Relaxed surfaces of Hf3GeN (Cmcm)

Miller indices refer to the conventional cell with roughly a = 3.4 Å, b = 11.0 Å, c = 8.6 Å. A slab's termination, or an adsorbate's site, needn't be the most stable one. Unless it was free, the lattice is the bulk crystal's, which may come from another functional.

A (010) slab (4 Ge, 12 Hf and 4 N atoms), relaxed in r2SCAN:
20
Lattice="3.4361 0 0 0 8.5076 0 0 0 26.1181" pbc="T T F"
Ge 0 6.381 7.629
Hf 1.718 4.721 8.911
Hf 1.718 8.041 8.911
Hf 0 2.127 9.813
N 0 0.023 10.287
N 0 4.231 10.287
Hf 0 6.381 10.9
Hf 1.718 0.435 11.778
Hf 1.718 3.819 11.778
Ge 1.718 6.381 13.041
Ge 0 2.127 13.077
Hf 0 4.689 14.34
Hf 0 8.073 14.34
Hf 1.718 2.127 15.218
N 1.718 4.276 15.832
N 1.718 8.485 15.832
Hf 1.718 6.381 16.306
Hf 0 0.467 17.207
Hf 0 3.787 17.207
Ge 1.718 2.127 18.489

A (010) slab with O added as an adsorbate (8 Ge, 24 Hf, 8 N and 1 O atoms), relaxed in r2SCAN with the first 22 atoms held:
41
Lattice="6.8722 0 0 0 8.5076 0 0 0 26.1181" pbc="T T F"
Ge 0 6.381 6.379
Ge 3.436 6.381 6.379
Hf 1.718 4.721 7.661
Hf 5.154 4.721 7.661
Hf 1.718 8.041 7.661
Hf 5.154 8.041 7.661
Hf 0 2.127 8.563
Hf 3.436 2.127 8.563
N 0 0.023 9.037
N 3.436 0.023 9.037
N 0 4.231 9.037
N 3.436 4.231 9.037
Hf 0 6.381 9.65
Hf 3.436 6.381 9.65
Hf 1.718 0.435 10.528
Hf 5.154 0.435 10.528
Hf 1.718 3.819 10.528
Hf 5.154 3.819 10.528
Ge 0 2.127 11.827
Ge 3.436 2.127 11.827
Ge 1.718 6.381 11.791
Ge 5.154 6.381 11.791
Hf 0 8.068 13.048
Hf 0 4.705 13.074
Hf 3.436 4.68 13.108
Hf 3.436 8.078 13.1
Hf 1.697 2.123 13.976
Hf 5.175 2.123 13.976
N 1.717 4.286 14.597
N 5.156 4.286 14.597
N 1.705 8.467 14.579
N 5.167 8.468 14.579
Hf 1.665 6.383 15.113
Hf 5.208 6.383 15.113
Hf 3.436 0.499 15.941
Hf 0 0.369 15.975
Hf 3.436 3.741 15.956
Hf 0 3.787 15.951
O 0 6.595 16.347
Ge 1.673 2.102 17.215
Ge 5.2 2.102 17.215
